Relaxed point defects in BeAl2SiN4 (Pna21)

Each is one defect in a periodic cell, named by the atoms that it adds and removes. Nearby atoms may have rearranged, and its site needn't be the most stable one. Unless it was free, the lattice is the bulk crystal's, which may come from another functional.

One interstitial Co atom (Al32Be16CoN64Si16, charge +2, atomic moments summing to 1 μB), loosely relaxed in r2SCAN:
129
Lattice="0 -5.9893 -9.6435 0 5.9893 -9.6435 10.3715 -5.9893 0" pbc="T T T"
N 9.46 -4.564 -17.547
N 6.865 -2.915 -17.519
N 1.703 -0.074 -17.497
N 4.406 -1.526 -17.397
Be 8.662 -5.99 -16.873
Al 6.026 -4.462 -16.897
Be 3.484 -2.995 -16.86
Si 0.893 -1.473 -16.868
N 8.678 -5.922 -15.099
N 8.572 -3.16 -15.063
N 3.492 -3.073 -15.083
N 6.12 -1.55 -15.123
N 0.918 -1.442 -15.118
N 5.974 -4.452 -15.002
N 3.455 0.076 -14.992
N 0.777 1.462 -15
Al 9.536 -7.421 -14.47
Al 6.932 -5.983 -14.484
Si 4.325 -4.457 -14.458
Si 9.484 -4.541 -14.471
Al 1.754 -2.967 -14.456
Be 6.864 -3.014 -14.471
Al 4.348 -1.519 -14.481
Be 1.723 -0.003 -14.451
N 9.462 -4.523 -12.723
N 4.281 -4.428 -12.713
N 6.9 -2.902 -12.695
N 1.703 -0.068 -12.675
N 4.275 1.557 -12.71
N 9.601 -7.44 -12.579
N 6.934 -6.049 -12.59
N 1.758 -2.899 -12.573
N 4.416 -1.523 -12.587
N 6.931 -0.058 -12.585
N 1.763 3.047 -12.578
Al 6.051 -4.452 -12.067
Al 8.642 -2.975 -12.089
Si 6.08 -1.508 -12.052
Al 3.455 0.006 -12.063
Al 0.85 1.462 -12.055
Al 8.626 -8.937 -12.031
Si 6.089 -7.491 -12.044
Al 3.509 -5.977 -12.039
Be 8.661 -5.971 -12.042
Al 0.897 -4.444 -11.998
Be 3.503 -2.979 -12.038
Si 0.898 -1.46 -12.035
N 6.118 -7.529 -10.298
N 8.687 -5.903 -10.263
N 3.501 -3.062 -10.267
N 6.12 -1.54 -10.309
N 0.926 -1.434 -10.282
N 8.689 0.085 -10.29
N 3.502 2.929 -10.263
N 0.94 4.541 -10.284
N 8.654 -9.045 -10.154
N 3.463 -5.911 -10.167
N 0.802 -4.517 -10.151
N 5.979 -4.446 -10.177
N 8.663 -3.038 -10.202
N 3.457 0.079 -10.169
N 0.793 1.468 -10.163
N 5.977 1.542 -10.177
Al 6.934 -5.975 -9.654
Si 9.491 -4.494 -9.651
Be 6.889 -2.978 -9.65
Al 4.357 -1.517 -9.666
Al 9.543 -1.453 -9.655
Al 6.931 0.011 -9.659
Si 9.497 -10.498 -9.64
Be 6.882 -8.974 -9.637
Al 4.357 -7.509 -9.645
Al 9.536 -7.442 -9.64
Be 1.738 -5.986 -9.616
Si 4.311 -4.461 -9.633
Al 1.763 -2.976 -9.635
Be 1.722 0.009 -9.637
Si 4.309 1.524 -9.64
Al 1.763 2.983 -9.627
N 9.439 -4.524 -7.892
N 4.266 -4.431 -7.886
N 6.871 -2.908 -7.883
N 4.267 1.561 -7.891
N 6.93 -6.051 -7.755
N 4.405 -1.53 -7.773
N 9.601 -1.444 -7.776
N 1.693 -0.064 -7.837
N 6.927 -0.063 -7.771
N 9.583 -7.451 -7.71
N 1.736 -2.917 -7.744
N 1.733 3.061 -7.738
Al 8.606 -9.028 -7.314
Be 8.65 -5.961 -7.259
Al 6.028 -4.451 -7.253
Al 8.613 -2.948 -7.304
Al 3.466 0.004 -7.281
Al 0.829 1.476 -7.258
Si 6.075 -7.499 -7.231
Al 3.451 -5.984 -7.24
Al 0.846 -4.524 -7.249
Be 3.493 -2.991 -7.222
Si 0.903 -1.474 -7.24
Si 6.073 -1.505 -7.242
N 6.111 -1.539 -5.492
N 0.929 -1.448 -5.456
N 8.686 -5.879 -5.426
N 5.975 -4.441 -5.354
N 3.498 -3.066 -5.444
N 8.559 -2.954 -5.406
N 3.518 0.062 -5.376
N 0.704 1.51 -5.328
Al 9.407 -7.622 -5.041
Si 9.347 -4.326 -4.88
Al 6.9 -5.979 -4.825
Si 4.304 -4.473 -4.815
Al 1.759 -3.037 -4.82
Be 6.858 -2.953 -4.82
Al 4.386 -1.546 -4.833
Be 2.007 -0.159 -4.839
Co 0.103 0.015 -4.153
N 9.458 -4.501 -3.09
N 9.657 -7.409 -3.024
N 6.894 -2.907 -3.038
N 1.74 -0.078 -3.006
N 4.419 -1.528 -2.942
Be 8.598 -5.947 -2.378
Al 6.03 -4.448 -2.421
Be 3.506 -3.001 -2.39
Si 0.956 -1.535 -2.354
